Relaxed structures: P21/m Pt6Si5(001) on Pm-3m Sr3SnO(100)

6 cells of Pt6Si5(001) on 5 of Sr3SnO(100), with [1-10] along [011]; the film is strained by +2.2% and −1.2% in the plane and −0.2% along its normal. The learned potential PET-MAD placed the film on the substrate, for up to three pairs of terminations. DFT then relaxed up to 6 Å on each side of the interface, with the rest of the substrate held and the rest of the film rigid, and the same atoms of each slab alone.

The interface (15 O, 72 Pt, 60 Si, 15 Sn and 45 Sr atoms), relaxed in r2SCAN+rVV10:
207
Lattice="5.1311 5.1311 0 -15.3932 10.2621 0 0 0 43.2" pbc="T T F"
Sr -0.008 2.56 7.265
Sr -2.573 5.125 7.256
Sr 2.558 5.125 7.256
Sr -10.271 7.691 7.265
Sr -5.139 7.691 7.265
Sr -0.008 7.691 7.265
Sr -12.835 10.256 7.256
Sr -7.704 10.256 7.256
Sr -2.573 10.256 7.256
Sr -10.271 12.822 7.265
O -2.569 2.559 7.43
O -7.7 7.69 7.43
O -2.569 7.69 7.43
O -12.831 12.821 7.43
O -7.7 12.821 7.43
Sn -5.133 5.131 9.758
Sn -0.002 5.131 9.758
Sn 5.129 5.131 9.758
Sn -10.264 10.262 9.758
Sn -5.133 10.262 9.758
Sr -2.568 2.562 9.861
Sr 2.563 2.562 9.861
Sr -7.699 7.693 9.861
Sr -2.568 7.693 9.861
Sr -7.699 12.824 9.861
O -2.565 2.565 12.437
Sr 0 2.565 12.437
O 2.566 2.566 12.437
Sr -7.697 5.131 12.437
Sr -2.565 5.131 12.437
Sr 2.566 5.131 12.437
Sr -10.262 7.697 12.437
O -7.697 7.697 12.437
Sr -5.131 7.697 12.437
O -2.565 7.697 12.437
Sr 0 7.697 12.437
Sr -12.828 10.262 12.437
Sr -7.697 10.262 12.437
Sr -10.262 12.828 12.437
O -7.697 12.828 12.437
Sn 0 0 15.003
Sr -2.565 2.565 15.003
Sr 2.566 2.566 15.003
Sn -5.131 5.131 15.003
Sn 0 5.131 15.003
Sr -7.697 7.697 15.003
Sr -2.565 7.697 15.003
Sn -10.262 10.262 15.003
Sn -5.131 10.262 15.003
Sr -7.697 12.828 15.003
Sr -7.585 5.107 17.401
Sr -12.868 10.293 17.39
O -2.564 2.636 17.531
O 2.584 2.587 17.52
Sr 0.016 2.708 17.495
Sr -10.291 7.54 17.451
O -2.565 7.736 17.546
O -7.657 12.825 17.508
Sr -2.693 5.204 17.595
Sr 2.663 5.154 17.571
O -7.777 7.618 17.557
Sr 0.012 7.613 17.599
Sr -10.24 12.817 17.588
Sr -5.171 7.784 17.695
Sr -7.829 10.193 17.685
Sn -15.29 10.322 19.705
Sr -2.398 2.62 20.109
Sn -5.056 5.261 20.137
Sr -7.496 13.211 20.12
Sr -2.536 8.035 20.238
Sr -12.921 12.703 20.205
Sn 0.114 5.332 20.257
Sr -7.991 7.189 20.294
Sn -5.605 9.972 20.259
Sn -9.888 10.435 20.486
Si 3.942 4.95 22.09
Pt 0.029 3.712 22.43
Pt -6.664 5.333 22.375
Pt -0.743 6.924 22.427
Pt -7.5 9.219 22.408
Pt -14.367 10.552 22.396
Pt -8.561 12.09 22.54
Pt -4.886 7.841 22.602
Si -3.811 9.969 22.594
Pt -5.67 11.425 22.635
Pt -4.088 4.314 22.684
Pt 1.94 6.036 22.671
Si -9.705 8.37 22.725
Pt -11.714 9.584 22.706
Si -3.01 6.375 22.799
Si -2.157 3.044 22.938
Si -10.873 11.783 22.851
Pt 2.785 3.082 22.967
Si -6.804 7.244 23.923
Si 0.883 2.022 24.035
Si -0.845 8.801 24.023
Si -8.479 14.037 23.986
Si 0.105 5.437 24.118
Si -7.475 10.802 24.176
Si 2.888 6.262 24.821
Pt 5.003 5.061 24.946
Pt -1.898 6.791 24.935
Si -4.115 8.009 24.87
Pt -8.608 8.569 24.936
Si -10.843 9.75 24.896
Pt -2.699 10.241 24.884
Si -4.868 11.5 24.892
Pt -1.007 3.383 24.985
Si -3.476 4.46 25.02
Pt -9.638 11.987 25.041
Si -11.878 13.105 25.172
Pt 1.083 2.132 26.505
Pt -3.097 2.615 26.545
Pt 0.158 5.524 26.497
Pt -6.62 7.273 26.45
Pt -0.619 8.955 26.48
Pt -4.785 9.622 26.531
Pt -7.466 10.707 26.52
Pt -8.343 14.082 26.476
Pt 2.872 4.617 26.588
Pt -3.98 6.212 26.573
Pt -10.755 7.934 26.558
Pt -11.689 11.202 26.606
Si -0.776 3.45 27.406
Si -7.617 5.16 27.406
Si -1.631 6.871 27.406
Si -8.472 8.581 27.406
Si -15.314 10.291 27.406
Si -9.328 12.002 27.406
Si -4.193 4.332 28.259
Si 1.793 6.042 28.259
Si -5.048 7.752 28.259
Si -11.89 9.463 28.259
Si -5.904 11.173 28.259
Si -12.745 12.883 28.259
Pt 0.419 1.918 29.218
Pt -0.436 5.338 29.218
Pt -7.277 7.049 29.218
Pt -1.291 8.759 29.218
Pt -8.133 10.469 29.218
Pt -8.988 13.89 29.218
Pt -2.403 3.007 29.279
Pt 3.583 4.717 29.279
Pt -3.259 6.427 29.279
Pt -10.1 8.138 29.279
Pt -4.114 9.848 29.279
Pt -10.955 11.559 29.279
Si 1.347 4.012 30.236
Si -5.494 5.722 30.236
Si 0.492 7.433 30.236
Si -6.35 9.143 30.236
Si -13.191 10.853 30.236
Si -7.205 12.564 30.236
Si -1.218 1.471 31.087
Si -2.073 4.892 31.087
Si -8.915 6.602 31.087
Si -2.929 8.313 31.087
Si -9.77 10.023 31.087
Si -10.625 13.444 31.087
Pt 1.128 2.187 31.933
Pt -5.713 3.897 31.933
Pt 0.273 5.608 31.933
Pt -6.568 7.318 31.933
Pt -13.41 9.028 31.933
Pt -7.423 10.739 31.933
Pt -3.069 2.8 32.01
Pt 2.917 4.511 32.01
Pt -3.924 6.221 32.01
Pt -10.765 7.931 32.01
Pt -4.779 9.642 32.01
Pt -11.621 11.352 32.01
Pt -0.973 1.551 33.509
Pt -1.828 4.971 33.509
Pt -8.669 6.682 33.509
Pt -2.683 8.392 33.509
Pt -9.525 10.102 33.509
Pt -10.38 13.523 33.509
Si 0.298 3.738 33.599
Si -6.543 5.449 33.599
Si -0.557 7.159 33.599
Si -7.399 8.869 33.599
Si -14.24 10.58 33.599
Si -8.254 12.29 33.599
Si -2.988 2.834 34.434
Si 2.998 4.544 34.434
Si -3.843 6.254 34.434
Si -10.684 7.965 34.434
Si -4.698 9.675 34.434
Si -11.54 11.385 34.434
Si -0.028 1.852 35.841
Pt 1.061 3.949 35.799
Si -0.883 5.273 35.841
Pt -5.78 5.66 35.799
Si -7.724 6.983 35.841
Pt 0.206 7.37 35.799
Si -1.738 8.693 35.841
Pt -6.635 9.08 35.799
Si -8.58 10.404 35.841
Pt -13.477 10.791 35.799
Pt -7.49 12.501 35.799
Si -9.435 13.824 35.841
Pt -3.146 4.596 35.957
Pt 2.84 6.306 35.957
Pt -4.002 8.016 35.957
Pt -10.843 9.727 35.957
Pt -4.857 11.437 35.957
Pt -11.698 13.147 35.957

The strained slab of P21/m Pt6Si5(001) alone (72 Pt and 60 Si atoms), relaxed in r2SCAN+rVV10:
132
Lattice="5.1311 5.1311 0 -15.3932 10.2621 0 0 0 26.88" pbc="T T F"
Si -1.992 3.095 6.845
Pt 0.263 3.791 6.761
Pt -6.578 5.502 6.761
Pt -0.603 7.201 6.763
Pt -7.444 8.912 6.763
Si -3.702 9.937 6.845
Pt -14.286 10.622 6.763
Si -10.544 11.647 6.845
Pt -8.289 12.343 6.761
Pt -3.938 4.417 6.91
Si 3.976 4.802 6.852
Pt 2.044 6.145 6.909
Si -2.866 6.512 6.852
Pt -4.798 7.855 6.908
Si -9.707 8.223 6.852
Pt -11.639 9.566 6.909
Pt -5.648 11.258 6.91
Pt -12.49 12.969 6.91
Si 0.972 2.127 8.258
Si 0.119 5.551 8.263
Si -6.722 7.261 8.263
Si -0.739 8.968 8.258
Si -7.58 10.679 8.258
Si -8.432 14.103 8.263
Si -3.155 4.64 9.108
Si 2.833 6.354 9.106
Si -4.008 8.064 9.106
Si -10.849 9.775 9.106
Si -4.865 11.481 9.108
Si -11.706 13.191 9.108
Pt -1.021 3.416 9.195
Pt 4.96 5.125 9.195
Pt -1.881 6.835 9.195
Pt -8.723 8.545 9.195
Pt -2.731 10.257 9.195
Pt -9.573 11.967 9.195
Pt 1.069 2.157 10.676
Pt -5.772 3.868 10.676
Pt 0.213 5.58 10.678
Pt -6.628 7.29 10.678
Pt -13.47 9.001 10.678
Pt -7.482 10.709 10.676
Pt -3.131 2.778 10.771
Pt 2.853 4.489 10.771
Pt -3.988 6.199 10.771
Pt -10.829 7.91 10.771
Pt -4.841 9.619 10.771
Pt -11.683 11.33 10.771
Si -0.778 3.484 11.608
Si -7.619 5.194 11.608
Si -1.633 6.905 11.608
Si -8.474 8.615 11.608
Si -15.315 10.325 11.608
Si -9.329 12.036 11.608
Si 2.646 2.655 12.46
Si -4.195 4.366 12.46
Si 1.791 6.076 12.46
Si -5.05 7.786 12.46
Si -11.891 9.497 12.46
Si -5.905 11.207 12.46
Pt 0.417 1.952 13.42
Pt -0.438 5.372 13.42
Pt -7.279 7.083 13.42
Pt -1.293 8.793 13.42
Pt -8.134 10.503 13.42
Pt -8.989 13.924 13.42
Pt -2.405 3.041 13.481
Pt 3.581 4.751 13.481
Pt -3.26 6.461 13.481
Pt -10.102 8.172 13.481
Pt -4.115 9.882 13.481
Pt -10.957 11.593 13.481
Si 1.345 4.046 14.438
Si -5.496 5.756 14.438
Si 0.49 7.467 14.438
Si -6.351 9.177 14.438
Si -13.193 10.887 14.438
Si -7.207 12.598 14.438
Si -1.22 1.505 15.289
Si -2.075 4.926 15.289
Si -8.917 6.636 15.289
Si -2.93 8.347 15.289
Si -9.772 10.057 15.289
Si -10.627 13.478 15.289
Pt 1.127 2.221 16.134
Pt -5.715 3.931 16.134
Pt 0.271 5.642 16.134
Pt -6.57 7.352 16.134
Pt -13.411 9.062 16.134
Pt -7.425 10.773 16.134
Pt -3.071 2.834 16.212
Pt 2.916 4.545 16.212
Pt -3.926 6.255 16.212
Pt -10.767 7.965 16.212
Pt -4.781 9.676 16.212
Pt -11.622 11.386 16.212
Pt -0.975 1.585 17.711
Pt -1.83 5.005 17.711
Pt -8.671 6.716 17.711
Pt -2.685 8.426 17.711
Pt -9.526 10.136 17.711
Pt -10.382 13.557 17.711
Si 0.296 3.772 17.8
Si -6.545 5.483 17.8
Si -0.559 7.193 17.8
Si -7.4 8.903 17.8
Si -14.242 10.614 17.8
Si -8.255 12.324 17.8
Si -2.989 2.868 18.636
Si 2.997 4.578 18.636
Si -3.845 6.288 18.636
Si -10.686 7.999 18.636
Si -4.7 9.709 18.636
Si -11.541 11.419 18.636
Si -0.03 1.886 20.043
Pt 1.06 3.983 20
Si -0.885 5.307 20.043
Pt -5.782 5.694 20
Si -7.726 7.017 20.043
Pt 0.204 7.404 20
Si -1.74 8.727 20.043
Pt -6.637 9.114 20
Si -8.581 10.438 20.043
Pt -13.478 10.825 20
Pt -7.492 12.535 20
Si -9.437 13.858 20.043
Pt -3.148 4.63 20.158
Pt 2.838 6.34 20.158
Pt -4.003 8.05 20.158
Pt -10.845 9.761 20.158
Pt -4.858 11.471 20.158
Pt -11.7 13.181 20.158

The interface (15 O, 72 Pt, 60 Si, 15 Sn and 45 Sr atoms), relaxed in r2SCAN+rVV10:
207
Lattice="5.1311 5.1311 0 -15.3932 10.2621 0 0 0 43.2" pbc="T T F"
Sr -2.57 2.565 6.909
Sr 2.561 2.565 6.909
Sr -7.701 7.696 6.909
Sr -2.57 7.696 6.909
Sr -7.701 12.827 6.909
Sn -5.136 5.132 7.268
Sn -0.005 5.132 7.268
Sn 5.126 5.132 7.268
Sn -10.267 10.263 7.268
Sn -5.136 10.263 7.268
O -2.569 2.564 9.616
O 2.562 2.564 9.616
Sr -7.699 5.132 9.65
Sr -2.568 5.132 9.65
Sr 2.563 5.132 9.65
O -7.7 7.695 9.616
O -2.569 7.695 9.616
Sr -12.83 10.263 9.65
Sr -7.699 10.263 9.65
O -7.7 12.826 9.616
Sr -0.003 2.568 9.653
Sr -10.265 7.699 9.653
Sr -5.134 7.699 9.653
Sr -0.003 7.699 9.653
Sr -10.265 12.83 9.653
Sn 0 0 12.251
Sr -2.565 2.565 12.251
Sr 2.566 2.566 12.251
Sn -5.131 5.131 12.251
Sn 0 5.131 12.251
Sr -7.697 7.697 12.251
Sr -2.565 7.697 12.251
Sn -10.262 10.262 12.251
Sn -5.131 10.262 12.251
Sr -7.697 12.828 12.251
O -2.565 2.565 14.816
Sr 0 2.565 14.816
O 2.566 2.566 14.816
Sr -7.697 5.131 14.816
Sr -2.565 5.131 14.816
Sr 2.566 5.131 14.816
Sr -10.262 7.697 14.816
O -7.697 7.697 14.816
Sr -5.131 7.697 14.816
O -2.565 7.697 14.816
Sr 0 7.697 14.816
Sr -12.828 10.262 14.816
Sr -7.697 10.262 14.816
Sr -10.262 12.828 14.816
O -7.697 12.828 14.816
Sr -2.558 2.574 17.381
Sn -5.122 5.142 17.391
Sn -0.032 5.119 17.4
Sn 5.119 5.124 17.373
Sr -7.686 7.712 17.437
Sr -2.607 7.731 17.385
Sn -10.252 10.261 17.364
Sn -5.122 10.266 17.355
Sr -12.843 12.739 17.412
Sr -7.64 12.83 17.425
O -2.635 2.524 19.695
O -2.56 7.746 19.708
O -12.85 12.794 19.734
O -7.626 7.72 19.802
O -7.693 12.766 19.756
Sr 2.432 5.021 19.953
Sr -2.619 5.191 20.011
Sr -0.003 7.664 19.994
Sr -10.125 13.094 20.034
Sr -0.107 2.357 20.104
Sr -7.517 5.22 20.062
Sr -8.037 10.152 20.108
Sr -10.358 7.348 20.218
Sr -5.072 8.027 20.183
Sr -12.469 10.33 20.227
Pt -10.193 9.139 22.73
Pt -4.213 10.539 22.692
Pt -2.478 3.822 22.843
Pt 3.607 5.534 22.813
Pt -3.289 7.224 22.853
Pt -11.01 12.332 22.9
Pt -0.645 6.126 22.987
Pt -7.533 7.852 22.973
Si -12.397 8.327 22.978
Pt -14.36 9.663 22.964
Si -6.453 9.984 22.988
Pt 0.157 2.866 23.124
Si 1.335 4.896 23.055
Si -5.569 6.52 23.051
Si 0.379 8.267 23.108
Pt -1.554 9.586 23.075
Pt -8.382 11.366 23.07
Si -13.321 11.776 23.093
Si -9.517 7.272 24.216
Si -1.762 2.153 24.395
Si -2.558 5.574 24.381
Si -3.482 9.009 24.389
Si -11.092 14.141 24.4
Si -10.26 10.724 24.462
Si 0.163 6.396 25.22
Si -6.738 8.095 25.198
Si -13.506 9.817 25.194
Si 0.964 2.959 25.341
Pt -3.677 3.468 25.33
Si -5.865 4.669 25.295
Pt 2.355 5.182 25.299
Pt -4.549 6.886 25.302
Pt -11.342 8.604 25.27
Pt -5.384 10.32 25.27
Si -7.521 11.541 25.253
Pt -12.247 12.039 25.337
Pt -1.573 2.216 26.811
Pt -2.457 5.627 26.793
Pt -9.288 7.346 26.758
Pt -3.309 9.05 26.8
Pt -10.144 10.767 26.829
Pt -11 14.17 26.807
Pt 1.044 1.064 26.899
Pt 0.211 4.599 26.901
Pt -6.66 6.269 26.898
Pt -0.67 7.93 26.9
Pt -7.488 9.665 26.873
Pt -8.336 13.123 26.878
Si -3.444 3.533 27.732
Si 2.543 5.244 27.732
Si -4.299 6.954 27.732
Si -11.14 8.664 27.732
Si -5.154 10.375 27.732
Si -11.995 12.085 27.732
Si -0.02 2.705 28.584
Si -0.875 6.125 28.584
Si -7.716 7.836 28.584
Si -1.73 9.546 28.584
Si -8.571 11.256 28.584
Si -9.427 14.677 28.584
Pt -2.249 2.001 29.544
Pt -3.104 5.422 29.544
Pt -9.945 7.132 29.544
Pt -3.959 8.842 29.544
Pt -10.8 10.553 29.544
Pt -11.656 13.973 29.544
Pt 0.915 4.801 29.605
Pt -5.926 6.511 29.605
Pt 0.06 8.221 29.605
Pt -6.782 9.931 29.605
Pt -13.623 11.642 29.605
Pt -7.637 13.352 29.605
Si -0.466 0.674 30.562
Si -1.321 4.095 30.562
Si -8.162 5.806 30.562
Si -2.176 7.516 30.562
Si -9.018 9.226 30.562
Si -9.873 12.647 30.562
Si 2.1 3.265 31.413
Si -4.741 4.975 31.413
Si 1.245 6.686 31.413
Si -5.596 8.396 31.413
Si -12.438 10.106 31.413
Si -6.452 11.817 31.413
Pt 1.105 1.173 32.336
Pt -1.54 2.27 32.258
Pt 0.249 4.594 32.336
Pt -2.395 5.691 32.258
Pt -6.592 6.304 32.336
Pt -9.236 7.401 32.258
Pt -0.606 8.015 32.336
Pt -3.25 9.112 32.258
Pt -7.447 9.725 32.336
Pt -10.091 10.822 32.258
Pt -8.302 13.146 32.336
Pt -10.947 14.243 32.258
Pt 2.345 3.344 33.835
Pt -4.496 5.055 33.835
Pt 1.49 6.765 33.835
Pt -5.351 8.475 33.835
Pt -12.193 10.186 33.835
Pt -6.206 11.896 33.835
Si -2.37 3.822 33.924
Si 3.616 5.532 33.924
Si -3.225 7.242 33.924
Si -10.066 8.953 33.924
Si -4.08 10.663 33.924
Si -10.922 12.373 33.924
Si 1.186 1.207 34.76
Si 0.331 4.627 34.76
Si -6.511 6.338 34.76
Si -0.525 8.048 34.76
Si -7.366 9.758 34.76
Si -8.221 13.179 34.76
Pt -0.751 0.612 36.124
Pt -1.607 4.033 36.124
Pt -8.448 5.743 36.124
Pt -2.462 7.453 36.124
Pt -9.303 9.164 36.124
Pt -10.158 12.584 36.124
Si -2.696 1.935 36.167
Si 3.29 3.646 36.167
Si -3.551 5.356 36.167
Si -10.392 7.066 36.167
Si -4.406 8.777 36.167
Si -11.248 10.487 36.167
Pt 1.027 2.969 36.282
Pt -5.814 4.679 36.282
Pt 0.172 6.389 36.282
Pt -6.669 8.1 36.282
Pt -13.511 9.81 36.282
Pt -7.525 11.52 36.282

The interface (15 O, 72 Pt, 60 Si, 15 Sn and 45 Sr atoms), relaxed in r2SCAN+rVV10:
207
Lattice="5.1311 5.1311 0 -15.3932 10.2621 0 0 0 43.2" pbc="T T F"
Sr -0.008 2.56 7.093
Sr -2.573 5.125 7.084
Sr 2.558 5.125 7.084
Sr -10.271 7.691 7.093
Sr -5.139 7.691 7.093
Sr -0.008 7.691 7.093
Sr -12.835 10.256 7.084
Sr -7.704 10.256 7.084
Sr -2.573 10.256 7.084
Sr -10.271 12.822 7.093
O -2.569 2.559 7.258
O -7.7 7.69 7.258
O -2.569 7.69 7.258
O -12.831 12.821 7.258
O -7.7 12.821 7.258
Sn -5.133 5.131 9.586
Sn -0.002 5.131 9.586
Sn 5.129 5.131 9.586
Sn -10.264 10.262 9.586
Sn -5.133 10.262 9.586
Sr -2.568 2.562 9.69
Sr 2.563 2.562 9.69
Sr -7.699 7.693 9.69
Sr -2.568 7.693 9.69
Sr -7.699 12.824 9.69
O -2.565 2.565 12.265
Sr 0 2.565 12.265
O 2.566 2.566 12.265
Sr -7.697 5.131 12.265
Sr -2.565 5.131 12.265
Sr 2.566 5.131 12.265
Sr -10.262 7.697 12.265
O -7.697 7.697 12.265
Sr -5.131 7.697 12.265
O -2.565 7.697 12.265
Sr 0 7.697 12.265
Sr -12.828 10.262 12.265
Sr -7.697 10.262 12.265
Sr -10.262 12.828 12.265
O -7.697 12.828 12.265
Sn 0 0 14.831
Sr -2.565 2.565 14.831
Sr 2.566 2.566 14.831
Sn -5.131 5.131 14.831
Sn 0 5.131 14.831
Sr -7.697 7.697 14.831
Sr -2.565 7.697 14.831
Sn -10.262 10.262 14.831
Sn -5.131 10.262 14.831
Sr -7.697 12.828 14.831
Sr 2.571 5.116 17.221
Sr -5.137 7.726 17.198
Sr -0.073 7.607 17.347
O -7.625 7.658 17.304
Sr -7.656 10.337 17.307
O -2.678 2.493 17.397
O 2.586 2.657 17.386
Sr -7.698 5.138 17.394
O -2.585 7.607 17.357
Sr -10.22 7.756 17.372
O -7.675 12.916 17.352
Sr -0.008 2.543 17.548
Sr -2.659 5.002 17.456
Sr -12.716 10.361 17.451
Sr -10.2 12.946 17.451
Sn -5.17 10.272 19.608
Sn -10.105 10.299 19.676
Sr -2.85 7.662 19.894
Sr -7.461 7.816 19.919
Sn -15.104 10.53 19.962
Sr -2.907 2.076 20.136
Sn -0.244 4.786 20.092
Sr -7.516 12.806 20.081
Sr 2.675 2.943 20.198
Sn -5.223 4.894 20.38
Pt -0.245 2.422 21.85
Si -3.985 10.557 21.997
Si -10.059 8.874 22.08
Pt -9.87 14.063 22.139
Pt -1.119 6.117 22.239
Pt -8.846 10.893 22.179
Si 3.801 5.402 22.34
Pt -1.99 9.395 22.279
Si -10.895 11.97 22.272
Si -2.05 3.952 22.424
Pt 1.501 4.938 22.468
Pt -5.326 6.721 22.546
Pt -6.152 9.732 22.457
Pt -4.32 3.346 22.566
Pt -8.206 7.534 22.557
Pt -13.132 11.262 22.575
Si -3.087 7.293 22.727
Pt -12.201 8.369 22.877
Si 1.368 2.853 23.831
Si -7.221 11.381 23.992
Pt -2.387 1.954 24.098
Pt 3.536 3.598 24.232
Si -5.396 4.743 24.342
Pt -3.133 5.353 24.322
Si 0.524 6.374 24.315
Pt -10.159 6.915 24.289
Pt -4.091 8.873 24.252
Pt -10.969 10.465 24.267
Si -6.331 8.122 24.419
Pt 0.197 0.808 24.499
Pt -0.478 4.2 24.495
Pt -7.354 5.977 24.629
Pt -1.345 7.76 24.573
Pt -8.309 9.392 24.602
Si -13.266 9.757 24.591
Pt -9.154 12.739 24.55
Si -2.324 3.651 25.933
Si 3.506 5.371 25.905
Si -3.214 7.182 25.937
Si -10.164 8.757 25.916
Si -11.028 12.238 25.922
Si -4.121 10.588 25.968
Si 1.073 1.08 26.716
Si 0.294 4.475 26.727
Pt 1.643 6.716 26.722
Pt -5.218 8.419 26.746
Pt -12.09 10.098 26.744
Pt 2.478 3.275 26.781
Pt -4.347 5.008 26.753
Si -6.551 6.199 26.799
Si -0.556 7.921 26.778
Si -7.431 9.621 26.756
Pt -6.103 11.846 26.804
Si -8.367 12.963 26.758
Pt -2.293 3.733 28.323
Pt 3.693 5.443 28.323
Pt -3.148 7.154 28.323
Pt -9.99 8.864 28.323
Pt -4.004 10.574 28.323
Pt -10.845 12.285 28.323
Pt 0.405 2.657 28.407
Pt -6.437 4.368 28.407
Pt -0.451 6.078 28.407
Pt -7.292 7.788 28.407
Pt -14.133 9.499 28.407
Pt -8.147 11.209 28.407
Si 2.696 3.359 29.23
Si -4.145 5.069 29.23
Si 1.841 6.779 29.23
Si -5 8.49 29.23
Si -11.842 10.2 29.23
Si -5.855 11.91 29.23
Si 0.134 0.82 30.082
Si -0.721 4.24 30.082
Si -7.562 5.951 30.082
Si -1.576 7.661 30.082
Si -8.418 9.371 30.082
Si -9.273 12.792 30.082
Pt -2.95 3.537 31.042
Pt 3.036 5.247 31.042
Pt -3.805 6.957 31.042
Pt -10.647 8.668 31.042
Pt -4.66 10.378 31.042
Pt -11.502 12.089 31.042
Pt 1.069 2.915 31.103
Pt -5.773 4.626 31.103
Pt 0.214 6.336 31.103
Pt -6.628 8.047 31.103
Pt -13.469 9.757 31.103
Pt -7.483 11.467 31.103
Si -1.196 2.192 32.086
Si -2.051 5.612 32.086
Si -8.893 7.323 32.086
Si -2.907 9.033 32.086
Si -9.748 10.743 32.086
Si -10.603 14.164 32.086
Si -4.563 3.072 32.972
Si 1.423 4.783 32.972
Si -5.418 6.493 32.972
Si -12.259 8.203 32.972
Si -6.273 9.914 32.972
Si -13.115 11.624 32.972
Pt 0.415 2.691 33.741
Pt -6.426 4.401 33.741
Pt -0.44 6.112 33.741
Pt -7.281 7.822 33.741
Pt -14.123 9.533 33.741
Pt -8.136 11.243 33.741
Pt -2.354 3.764 33.812
Pt 3.632 5.474 33.812
Pt -3.209 7.184 33.812
Pt -10.051 8.895 33.812
Pt -4.064 10.605 33.812
Pt -10.906 12.315 33.812
Si -2.09 1.986 35.527
Pt -4.448 3.079 35.515
Pt 1.538 4.79 35.515
Si -2.945 5.407 35.527
Pt -5.303 6.5 35.515
Si -9.786 7.117 35.527
Pt -12.145 8.21 35.515
Si -3.8 8.828 35.527
Pt -6.159 9.921 35.515
Si -10.641 10.538 35.527
Pt -13 11.631 35.515
Si -11.497 13.959 35.527
Si 0.38 2.671 36.112
Si -6.461 4.382 36.112
Si -0.475 6.092 36.112
Si -7.316 7.802 36.112
Si -14.158 9.513 36.112
Si -8.172 11.223 36.112

The strained slab of P21/m Pt6Si5(001) alone (72 Pt and 60 Si atoms), relaxed in r2SCAN+rVV10:
132
Lattice="5.1311 5.1311 0 -15.3932 10.2621 0 0 0 26.88" pbc="T T F"
Si -2.195 3.84 6.503
Si 3.791 5.551 6.503
Si -3.05 7.261 6.503
Si -9.892 8.971 6.503
Si -3.905 10.682 6.503
Si -10.747 12.392 6.503
Pt -0.286 2.515 6.587
Pt -1.142 5.935 6.587
Pt -7.983 7.646 6.587
Pt -1.997 9.356 6.587
Pt -8.838 11.066 6.587
Pt -9.693 14.487 6.587
Pt -4.416 3.187 7.007
Pt 1.57 4.899 7.008
Pt -5.271 6.609 7.007
Pt -12.113 8.318 7.007
Pt -6.126 10.03 7.008
Pt -12.968 11.74 7.007
Pt -2.33 1.946 8.491
Pt 3.656 3.656 8.491
Pt -3.185 5.366 8.491
Pt -10.026 7.076 8.491
Pt -4.04 8.787 8.491
Pt -10.882 10.497 8.491
Si 1.404 2.98 8.594
Si -5.438 4.69 8.594
Si 0.549 6.401 8.596
Si -6.293 8.111 8.595
Si -13.134 9.821 8.594
Si -7.148 11.532 8.595
Pt 0.313 0.861 8.826
Pt -0.542 4.282 8.826
Pt -7.383 5.992 8.826
Pt -1.397 7.703 8.826
Pt -8.238 9.413 8.826
Pt -9.094 12.834 8.826
Si -2.4 3.716 10.178
Si 3.587 5.426 10.178
Si -3.255 7.136 10.178
Si -10.096 8.847 10.178
Si -4.11 10.557 10.178
Si -10.952 12.267 10.178
Pt 2.48 3.308 10.982
Si 0.256 4.5 11.013
Pt -4.361 5.019 10.981
Si -6.585 6.21 11.013
Pt 1.625 6.729 10.981
Si -0.599 7.92 11.013
Pt -5.216 8.439 10.981
Si -7.44 9.631 11.013
Pt -12.058 10.15 10.982
Si -14.281 11.341 11.013
Pt -6.071 11.86 10.981
Si -8.296 13.051 11.013
Pt 0.414 2.686 12.65
Pt -2.284 3.762 12.566
Pt -6.427 4.396 12.65
Pt 3.703 5.472 12.566
Pt -0.441 6.107 12.65
Pt -3.139 7.182 12.566
Pt -7.282 7.817 12.65
Pt -9.98 8.893 12.566
Pt -14.124 9.527 12.65
Pt -3.994 10.603 12.566
Pt -8.138 11.238 12.65
Pt -10.835 12.313 12.566
Si 2.706 3.387 13.472
Si -4.135 5.098 13.472
Si 1.851 6.808 13.472
Si -4.991 8.518 13.472
Si -11.832 10.229 13.472
Si -5.846 11.939 13.472
Si 0.144 0.848 14.325
Si -0.711 4.269 14.325
Si -7.553 5.979 14.325
Si -1.567 7.69 14.325
Si -8.408 9.4 14.325
Si -9.263 12.821 14.325
Pt 1.078 2.944 15.345
Pt -2.94 3.565 15.285
Pt -5.763 4.655 15.345
Pt 3.046 5.276 15.285
Pt 0.223 6.365 15.345
Pt -3.796 6.986 15.285
Pt -6.618 8.075 15.345
Pt -10.637 8.697 15.285
Pt -13.46 9.786 15.345
Pt -4.651 10.407 15.285
Pt -7.473 11.496 15.345
Pt -11.492 12.117 15.285
Si -1.187 2.22 16.329
Si -2.042 5.641 16.329
Si -8.883 7.351 16.329
Si -2.897 9.062 16.329
Si -9.739 10.772 16.329
Si -10.594 14.193 16.329
Si -4.553 3.101 17.215
Si 1.433 4.811 17.215
Si -5.408 6.522 17.215
Si -12.25 8.232 17.215
Si -6.264 9.943 17.215
Si -13.105 11.653 17.215
Pt 0.425 2.72 17.984
Pt -6.417 4.43 17.984
Pt -0.43 6.14 17.984
Pt -7.272 7.851 17.984
Pt -14.113 9.561 17.984
Pt -8.127 11.272 17.984
Pt -2.344 3.792 18.055
Pt 3.642 5.503 18.055
Pt -3.2 7.213 18.055
Pt -10.041 8.923 18.055
Pt -4.055 10.634 18.055
Pt -10.896 12.344 18.055
Si -2.08 2.015 19.77
Pt -4.439 3.108 19.758
Pt 1.548 4.818 19.758
Si -2.935 5.436 19.77
Pt -5.294 6.529 19.758
Si -9.777 7.146 19.77
Pt -12.135 8.239 19.758
Si -3.79 8.857 19.77
Pt -6.149 9.949 19.758
Si -10.632 10.567 19.77
Pt -12.99 11.66 19.758
Si -11.487 13.988 19.77
Si 0.39 2.7 20.354
Si -6.452 4.41 20.354
Si -0.465 6.121 20.354
Si -7.307 7.831 20.354
Si -14.148 9.541 20.354
Si -8.162 11.252 20.354
